Relaxed structures: Fm-3m SrF2(111) on R-3c Al2O3(0001)

4 cells of SrF2(111) on 3 of Al2O3(0001), with [01-1] along [10-10]; the film is strained by +0.7% and +0.7% in the plane and −0.6% along its normal. The learned potential PET-MAD placed the film on the substrate, for up to three pairs of terminations. DFT then relaxed up to 6 Å on each side of the interface, with the rest of the substrate held and the rest of the film rigid, and the same atoms of each slab alone.

The interface (48 Al, 48 F, 72 O and 24 Sr atoms), relaxed in r2SCAN+rVV10:
192
Lattice="0 8.2256 0 -7.1236 -4.1128 0 0 0 50.4" pbc="T T F"
Al -2.374 -1.37 7.359
Al -4.748 2.742 7.359
Al 0.001 2.742 7.359
O -6.32 -2.845 7.552
O -4.053 -1.332 7.551
O -6.249 0.062 7.552
O -1.5 0.062 7.552
O -3.945 1.268 7.552
O -6.427 2.781 7.551
O -1.678 2.781 7.551
O -3.874 4.175 7.552
O -1.571 5.381 7.552
Al -2.374 1.37 8.434
Al -4.749 5.483 8.434
Al 0 5.483 8.434
Al -4.749 0 8.698
Al 0 0 8.698
Al -2.374 4.112 8.698
O -5.489 -1.463 9.698
O -3.112 0.089 9.699
O -5.646 1.371 9.7
O -0.896 1.371 9.7
O -3.115 2.649 9.698
O -5.486 4.202 9.699
O -0.737 4.202 9.699
O -3.271 5.484 9.7
O -0.74 6.762 9.698
Al -4.749 2.741 10.573
Al 0 2.741 10.573
Al -2.374 6.854 10.573
Al -4.749 -2.742 11.03
Al -2.375 1.371 11.03
Al 0 5.484 11.03
O -6.396 -2.631 11.876
O -3.829 -1.371 11.876
O -6.396 -0.111 11.876
O -1.647 -0.111 11.876
O -4.022 1.482 11.876
O -6.203 2.742 11.876
O -1.454 2.742 11.876
O -4.022 4.001 11.876
O -1.647 5.595 11.876
Al -4.749 0 12.714
Al 0 0 12.714
Al -2.374 4.113 12.714
Al -2.374 -1.371 13.196
Al -4.749 2.742 13.196
Al 0 2.742 13.196
O -5.476 -1.259 14.034
O -3.295 0 14.034
O -5.476 1.26 14.034
O -0.727 1.259 14.034
O -3.102 2.853 14.034
O -5.669 4.113 14.034
O -0.92 4.113 14.034
O -3.102 5.372 14.034
O -0.727 6.966 14.034
Al -4.749 -2.742 14.873
Al -2.374 1.371 14.873
Al 0 5.484 14.873
Al -4.749 0 15.355
Al 0 0 15.355
Al -2.374 4.113 15.355
O -6.203 -2.742 16.193
O -4.022 -1.482 16.193
O -6.396 0.111 16.193
O -1.647 0.111 16.193
O -3.829 1.371 16.193
O -6.396 2.63 16.193
O -1.647 2.631 16.193
O -4.022 4.224 16.193
O -1.454 5.484 16.193
Al -2.374 -1.371 17.031
Al -4.749 2.742 17.031
Al 0 2.742 17.031
Al -4.749 -2.742 17.514
Al -2.374 1.371 17.514
Al 0 5.484 17.514
O -5.669 -1.371 18.352
O -3.102 -0.111 18.352
O -5.476 1.482 18.352
O -0.727 1.482 18.352
O -3.295 2.742 18.352
O -5.476 4.001 18.352
O -0.727 4.001 18.352
O -3.102 5.595 18.352
O -0.92 6.855 18.352
Al -4.75 -0.001 19.165
Al -7.122 4.113 19.181
Al -2.375 4.114 19.226
Al -4.748 2.743 19.663
Al -0.004 2.737 19.665
Al -2.371 6.855 19.665
O -6.384 -2.841 20.52
O -4.013 -1.293 20.479
O -6.237 -0.002 20.484
O -1.468 0.006 20.522
O -3.999 1.286 20.488
O -6.39 2.836 20.517
O -1.644 2.834 20.58
O -3.845 4.115 20.566
O -1.633 5.381 20.564
Al -2.397 1.382 21.527
Al -4.724 5.495 21.512
Al 0 5.455 21.501
Al -7.122 -4.109 21.741
Al -4.74 -0.008 21.707
Al -2.384 4.11 21.894
O -5.399 -1.409 22.598
O -3.196 0.127 22.593
O -5.644 1.249 22.584
O -0.881 1.272 22.732
O -5.578 4.256 22.709
O -0.641 6.815 22.703
O -3.155 2.711 22.797
O -0.785 4.158 22.782
O -3.213 5.481 22.763
Al -7.05 -1.438 23.015
Al -2.327 -1.279 23.015
Al -4.879 2.712 23
F -2.253 -0.847 24.735
F -5.417 2.513 24.701
F -6.629 -1.643 24.76
Sr -0.038 0.108 25.262
Sr -7.115 0.599 25.484
Sr -4.061 -2.104 25.554
F -2.37 4.372 25.607
Sr -3.297 2.18 25.725
F -4.742 0.182 26.228
F -1.211 1.719 26.523
F -5.058 4.25 26.482
F -0.709 6.558 26.597
F -7.096 0.093 27.949
F -3.61 -1.9 27.956
F -3.583 2.19 28.091
F -7.108 -3.953 28.398
Sr -4.765 0.133 28.907
Sr -1.159 2.176 28.939
Sr -4.782 4.245 28.948
Sr -1.183 6.33 28.927
F -5.939 -1.921 29.744
F -2.377 0.135 29.744
F -5.939 2.192 29.744
F -2.377 4.248 29.744
F -4.753 0.135 31.419
F -1.192 2.192 31.419
F -4.753 4.248 31.419
F -1.192 6.304 31.419
Sr -5.94 -1.921 32.238
Sr -2.378 0.136 32.238
Sr -5.94 2.192 32.238
Sr -2.378 4.248 32.238
F -3.565 -1.921 33.057
F -0.003 0.135 33.057
F -3.565 2.192 33.057
F -0.003 4.248 33.057
F -5.941 -1.921 34.733
F -2.379 0.135 34.733
F -5.941 2.192 34.733
F -2.379 4.248 34.733
Sr -3.565 -1.921 35.552
Sr -0.004 0.136 35.552
Sr -3.565 2.192 35.552
Sr -0.004 4.248 35.552
F -4.752 0.135 36.37
F -1.19 2.192 36.37
F -4.752 4.248 36.37
F -1.19 6.304 36.37
F -3.566 -1.921 38.046
F -0.004 0.135 38.046
F -3.566 2.192 38.046
F -0.004 4.248 38.046
Sr -4.754 0.133 38.868
Sr -1.192 2.19 38.868
Sr -4.754 4.246 38.868
Sr -1.192 6.303 38.868
F -5.94 -1.919 39.694
F -2.378 0.137 39.694
F -5.94 2.193 39.694
F -2.378 4.25 39.694
F -4.752 0.138 41.338
F -1.19 2.195 41.338
F -4.752 4.251 41.338
F -1.19 6.307 41.338
Sr -5.939 -1.919 42.162
Sr -2.377 0.138 42.162
Sr -5.939 2.194 42.162
Sr -2.377 4.251 42.162
F -3.566 -1.915 42.96
F -0.004 0.141 42.96
F -3.566 2.197 42.96
F -0.004 4.254 42.96

The strained slab of Fm-3m SrF2(111) alone (48 F and 24 Sr atoms), relaxed in r2SCAN+rVV10:
72
Lattice="0 8.2256 0 -7.1236 -4.1128 0 0 0 32" pbc="T T F"
F -5.926 -1.986 6.937
F -2.365 0.071 6.935
F -5.927 2.128 6.933
F -2.365 4.183 6.936
Sr -7.114 -4.044 7.735
Sr -3.553 -1.986 7.733
Sr -7.116 0.068 7.735
Sr -3.555 2.126 7.733
F -4.741 0.07 8.56
F -1.18 2.125 8.559
F -4.742 4.181 8.559
F -1.179 6.239 8.56
F -7.116 -4.043 10.202
F -3.555 -1.988 10.201
F -7.117 0.068 10.202
F -3.554 2.126 10.201
Sr -4.743 0.068 11.029
Sr -1.182 2.125 11.029
Sr -4.745 4.181 11.029
Sr -1.182 6.237 11.03
F -5.931 -1.988 11.851
F -2.369 0.068 11.851
F -5.931 2.125 11.851
F -2.369 4.181 11.851
F -4.745 0.068 13.527
F -1.183 2.125 13.527
F -4.745 4.181 13.527
F -1.183 6.237 13.527
Sr -5.932 -1.988 14.346
Sr -2.37 0.069 14.346
Sr -5.932 2.125 14.346
Sr -2.37 4.181 14.346
F -7.118 -4.044 15.164
F -3.556 -1.988 15.164
F -7.118 0.068 15.164
F -3.556 2.125 15.164
F -5.932 -1.988 16.84
F -2.37 0.068 16.84
F -5.932 2.125 16.84
F -2.37 4.181 16.84
Sr -7.119 -4.044 17.659
Sr -3.557 -1.988 17.659
Sr -7.119 0.069 17.659
Sr -3.557 2.125 17.659
F -4.743 0.068 18.478
F -1.182 2.125 18.478
F -4.743 4.181 18.478
F -1.182 6.238 18.478
F -7.119 -4.045 20.153
F -3.558 -1.988 20.153
F -7.119 0.068 20.153
F -3.558 2.125 20.153
Sr -4.746 0.066 20.975
Sr -1.184 2.123 20.975
Sr -4.746 4.179 20.975
Sr -1.184 6.236 20.975
F -5.932 -1.986 21.801
F -2.37 0.07 21.801
F -5.932 2.127 21.801
F -2.37 4.183 21.801
F -4.743 0.071 23.445
F -1.182 2.128 23.445
F -4.743 4.184 23.445
F -1.182 6.24 23.445
Sr -5.931 -1.986 24.269
Sr -2.369 0.071 24.269
Sr -5.931 2.127 24.269
Sr -2.369 4.184 24.269
F -7.119 -4.039 25.067
F -3.557 -1.982 25.067
F -7.119 0.074 25.067
F -3.557 2.13 25.067
